Relaxed crystal structures

Li2GeSe2 (P21/m), relaxed in r2SCAN+rVV10:
{"group": "P2_1/m", "cell": {"a": 7.658, "b": 4.232, "c": 7.652, "beta": 110.46}, "sites": [["Ge", "2e", 0.0882, 0.25, 0.0046], ["Se", "2e", 0.331, 0.25, 0.2965], ["Se", "2e", 0.1755, 0.25, 0.7369], ["Li", "2e", 0.5034, 0.75, 0.2863], ["Li", "2e", 0.0215, 0.25, 0.3769]]}

CsGeSe2 (C2/m), relaxed in r2SCAN+rVV10:
{"group": "C2/m", "cell": {"a": 16.711, "b": 7.314, "c": 4.726, "beta": 103.02}, "sites": [["Ge", "4i", 0.0475, 0, 0.7404], ["Se", "4i", 0.1822, 0, 0.7363], ["Se", "4g", 0, 0.2504, 0], ["Cs", "4i", 0.1557, 0.5, 0.6216]]}

BaGeSe2 (Cc), relaxed in r2SCAN+rVV10:
{"group": "Cc", "cell": {"a": 9.797, "b": 12.364, "c": 6.174, "beta": 140.86}, "sites": [["Ge", "4a", 0.039, 0.8974, 0.087], ["Se", "4a", 1.0264, 0.8933, 0.4879], ["Se", "4a", 0.4254, 0.8709, 0.5079], ["Ba", "4a", 0.5585, 0.8716, 1.1708]]}

BaGeSe2 (P1), relaxed in r2SCAN+rVV10:
{"group": "P1", "cell": {"a": 6.333, "b": 7.946, "c": 6.181, "alpha": 112.39, "beta": 103.5, "gamma": 54.22}, "sites": [["Ge", "1a", 0.1416, 0.7948, 0.9454], ["Ge", "1a", 0.9126, 0.2057, 0.6231], ["Se", "1a", 0.1102, 0.7916, 0.3597], ["Se", "1a", 0.917, 0.203, 0.0305], ["Se", "1a", 0.5761, 0.7156, 0.9623], ["Se", "1a", 0.2868, 0.2296, 0.6499], ["Ba", "1a", 0.7151, 0.6797, 0.4805], ["Ba", "1a", 0.4572, 0.1986, 0.1738]]}

K2Ge2Se3 (C2/m), relaxed in r2SCAN+rVV10:
{"group": "C2/m", "cell": {"a": 22.071, "b": 3.885, "c": 11.431, "beta": 125.13}, "sites": [["K", "2a", 0, 0, 0], ["K", "2d", 0, 0.5, 0.5], ["K", "4i", 0.3427, 0.5, 0.5348], ["Ge", "4i", 0.195, 0, 0.1288], ["Ge", "4i", 0.3675, 0, 0.126], ["Se", "4i", 0.1605, 0.5, 0.2338], ["Se", "4i", 0.3304, 0, 0.2978], ["Se", "4i", 0.4634, 0.5, 0.2383]]}

Ca2GeSe3 (Cm), relaxed in r2SCAN+rVV10:
{"group": "Cm", "cell": {"a": 7.269, "b": 12.378, "c": 4.171, "beta": 126.04}, "sites": [["Ge", "2a", 0.047, 0, 0.963], ["Se", "2a", 0.4829, 0, 0.4549], ["Se", "4b", 0.0179, 0.1634, 0.5035], ["Ca", "4b", 0.0157, 0.3328, -0.0059]]}

Ca2GeSe3 (P-3m1), relaxed in r2SCAN+rVV10:
{"group": "P-3m1", "cell": {"a": 4.117, "c": 10.114}, "sites": [["Ca", "2d", "1/3", "2/3", 0.3298], ["Ge", "1a", 0, 0, 0], ["Se", "1b", 0, 0, 0.5], ["Se", "2d", "1/3", "2/3", 0.8419]]}

Ca2GeSe3 (Immm), relaxed in r2SCAN+rVV10:
{"group": "Immm", "cell": {"a": 4.121, "b": 12.395, "c": 5.812}, "sites": [["Ge", "2a", 0, 0, 0], ["Se", "2c", 0.5, 0.5, 0], ["Ca", "4g", 0, 0.3336, 0], ["Se", "4h", 0, 0.3387, 0.5]]}

LuGeSe3 (P-31m), relaxed in r2SCAN+rVV10:
{"group": "P-31m", "cell": {"a": 6.716, "c": 6.75}, "sites": [["Lu", "2c", "1/3", "2/3", 0], ["Ge", "2e", 0, 0, 0.1742], ["Se", "6k", 0.3417, 0, 0.2624]]}

Na5Ge2Se5 (P-1), relaxed in r2SCAN+rVV10:
{"group": "P-1", "cell": {"a": 7.784, "b": 11.324, "c": 7.715, "alpha": 72.8, "beta": 73.57, "gamma": 68.49}, "sites": [["Ge", "2i", 0.9352, 0.1052, 0.0545], ["Ge", "2i", 0.8902, 0.3098, 0.8201], ["Se", "2i", 0.1537, 0.111, 0.2076], ["Se", "2i", 0.6363, 0.1206, 0.2519], ["Se", "2i", 0.1845, 0.3128, 0.6242], ["Se", "2i", 0.681, 0.3186, 0.6406], ["Se", "2i", 0.7695, 0.4762, -0.0184], ["Na", "2i", 0.9588, 0.4082, 0.3026], ["Na", "2i", 0.4831, 0.4061, 0.2945], ["Na", "2i", 0.9576, 0.8967, 0.4126], ["Na", "2i", 0.4709, 0.9082, 0.3416], ["Na", "2i", 0.3898, 0.2633, 0.9671]]}

Na7Ge3Se7 (P-1), relaxed in r2SCAN+rVV10:
{"group": "P-1", "cell": {"a": 7.739, "b": 15.447, "c": 7.855, "alpha": 76.76, "beta": 71.19, "gamma": 73.47}, "sites": [["Ge", "2i", 0.9861, 0.074, 0.8948], ["Ge", "2i", 0.8851, 0.2214, 0.0213], ["Ge", "2i", 0.8666, 0.364, 0.8015], ["Se", "2i", 0.7506, 0.0729, 0.7613], ["Se", "2i", 0.2732, 0.0674, 0.6637], ["Se", "2i", 0.1095, 0.2216, 0.1638], ["Se", "2i", 0.5819, 0.2318, 0.2243], ["Se", "2i", 0.1639, 0.3683, 0.5962], ["Se", "2i", 0.6569, 0.3722, 0.6303], ["Se", "2i", 0.7697, 0.4799, 0.9803], ["Na", "2i", 0.9389, 0.4401, 0.2976], ["Na", "2i", 0.4645, 0.4335, 0.2839], ["Na", "2i", 0.8807, 0.0766, 0.3681], ["Na", "2i", -0.0011, 0.7776, 0.4604], ["Na", "2i", 0.4565, 0.0765, 0.1683], ["Na", "2i", 0.5328, 0.7887, 0.3751], ["Na", "2i", 0.3607, 0.3351, 0.9538]]}

K2GeSe2 (P21/m), relaxed in r2SCAN+rVV10:
{"group": "P2_1/m", "cell": {"a": 7.981, "b": 4.639, "c": 9.219, "beta": 117.77}, "sites": [["Ge", "2e", 0.033, 0.25, 0.0799], ["Se", "2e", 0.838, 0.25, 0.2134], ["Se", "2e", 0.3486, 0.25, 0.2906], ["K", "2e", 0.1728, 0.75, 0.425], ["K", "2e", 0.5244, 0.75, 0.1644]]}

GeSiSe3 (Imma), relaxed in r2SCAN:
{"group": "Imma", "cell": {"a": 7.758, "b": 3.6, "c": 18.5}, "sites": [["Ge", "4e", 0, 0.25, 0.0507], ["Se", "8i", 0.3107, 0.25, 0.0843], ["Si", "4e", 0, 0.25, 0.3216], ["Se", "4e", 0, 0.25, 0.7565]]}

K5Ge2Se5 (P-1), relaxed in r2SCAN+rVV10:
{"group": "P-1", "cell": {"a": 8.263, "b": 12.469, "c": 8.239, "alpha": 72.22, "beta": 73.75, "gamma": 69.2}, "sites": [["Ge", "2i", 0.9414, 0.1008, 0.0445], ["Ge", "2i", 0.8902, 0.2964, 0.8229], ["Se", "2i", 0.1634, 0.1043, 0.1691], ["Se", "2i", 0.6697, 0.1181, 0.2488], ["Se", "2i", 0.163, 0.3111, 0.6357], ["Se", "2i", 0.685, 0.3181, 0.6511], ["Se", "2i", 0.7773, 0.4457, 0.9762], ["K", "2i", 0.9528, 0.4186, 0.3047], ["K", "2i", 0.4766, 0.3985, 0.3223], ["K", "2i", 0.9686, 0.895, 0.4295], ["K", "2i", 0.4984, 0.9107, 0.2969], ["K", "2i", 0.3792, 0.2886, 0.9816]]}
